Relaxed structures from a DFT study of the reaction N2* → 2 N* on Mo(110) precovered with 5.3 CN per nm²

They can include metastable forms and reference structures, such as a clean host or a free molecule. Learned potentials proposed many of the starting structures, and made any amorphous part.

A slab (C6Mo64N6), relaxed in rev-vdW-DF2 with the first 32 atoms held:
76
Lattice="10.9074 0 0 -3.6358 10.2836 0 0 0 22.5" pbc="T T F"
Mo 0 0 6
Mo 2.727 0 6
Mo 5.454 0 6
Mo 8.181 0 6
Mo -0.909 2.571 6
Mo 1.818 2.571 6
Mo 4.545 2.571 6
Mo 7.272 2.571 6
Mo -1.818 5.142 6
Mo 0.909 5.142 6
Mo 3.636 5.142 6
Mo 6.363 5.142 6
Mo -2.727 7.713 6
Mo 0 7.713 6
Mo 2.727 7.713 6
Mo 5.454 7.713 6
Mo 0.909 1.285 8.226
Mo 3.636 1.285 8.226
Mo 6.363 1.285 8.226
Mo 9.089 1.285 8.226
Mo 0 3.856 8.226
Mo 2.727 3.856 8.226
Mo 5.454 3.856 8.226
Mo 8.181 3.856 8.226
Mo -0.909 6.427 8.226
Mo 1.818 6.427 8.226
Mo 4.545 6.427 8.226
Mo 7.272 6.427 8.226
Mo -1.818 8.998 8.226
Mo 0.909 8.998 8.226
Mo 3.636 8.998 8.226
Mo 6.363 8.998 8.226
Mo 2.742 0.018 10.405
Mo 8.185 -0.001 10.397
Mo 4.529 2.554 10.409
Mo 9.996 2.57 10.399
Mo 0.911 5.141 10.389
Mo 2.728 7.713 10.387
Mo 0.001 -0.001 10.516
Mo 1.808 2.575 10.48
Mo 7.274 2.569 10.511
Mo 3.64 5.15 10.519
Mo 6.352 5.121 10.465
Mo -2.715 7.732 10.462
Mo 0.001 7.704 10.51
Mo 1.829 10.276 10.477
Mo -1.816 5.145 10.55
Mo 5.458 7.707 10.564
Mo 3.643 1.272 12.588
Mo 9.096 1.282 12.561
Mo 0.031 3.839 12.56
Mo 5.456 3.838 12.63
Mo 1.817 6.417 12.555
Mo 7.285 6.421 12.643
Mo -1.794 9.004 12.621
Mo 3.62 9.018 12.553
Mo 1.004 1.24 12.673
Mo 6.283 1.333 12.664
Mo 2.803 3.77 12.695
Mo 0.856 9.075 12.658
Mo -0.903 6.399 12.768
Mo 4.549 6.43 12.833
Mo 8.191 3.836 12.867
Mo 6.367 9.008 12.882
N 7.564 0.413 14.033
N -0.282 2.147 14.038
C 9.575 2.875 14.031
C 1.519 4.71 13.996
C 3.174 7.394 14.019
N 2.131 8.135 14.015
C 4.984 9.975 14.037
C 6.86 4.747 14.093
N 0.485 5.462 14.07
C 7.721 8.091 14.086
N 5.819 5.472 14.166
N -2.143 7.365 14.155
